Relaxed structures from a DFT study of gaseous MoMeF4; name: tetrafluoro(methyl)molybdenum

They can include metastable forms and fragments. An ion may have rearranged or come apart. Learned potentials proposed many of the starting structures.

The cation of MoMeF4 (1 C, 4 F, 3 H and 1 Mo atoms, charge +1, singlet), relaxed in ωB97X-D3(BJ):
9
pbc="F F F"
Mo -0.505 -0.654 0.357
C 0.676 0.863 -0.411
H 0.463 0.775 -1.488
H 1.72 0.644 -0.196
H 0.321 1.814 -0.017
F -1.413 -1.61 -0.824
F 0.989 -1.615 0.103
F -1.74 0.646 0.365
F -0.511 -0.864 2.111

The anion of MoMeF4 (1 C, 4 F, 3 H and 1 Mo atoms, charge -1, triplet), relaxed in ωB97X-D3(BJ):
9
pbc="F F F"
Mo 0.123 -0.251 0.94
C -0.141 0.287 -1.074
H -0.055 1.374 -1.173
H 0.627 -0.197 -1.684
H -1.131 -0.034 -1.41
F -1.247 -1.611 0.944
F 1.444 -1.617 0.597
F 1.541 1.02 1.257
F -1.161 1.028 1.604
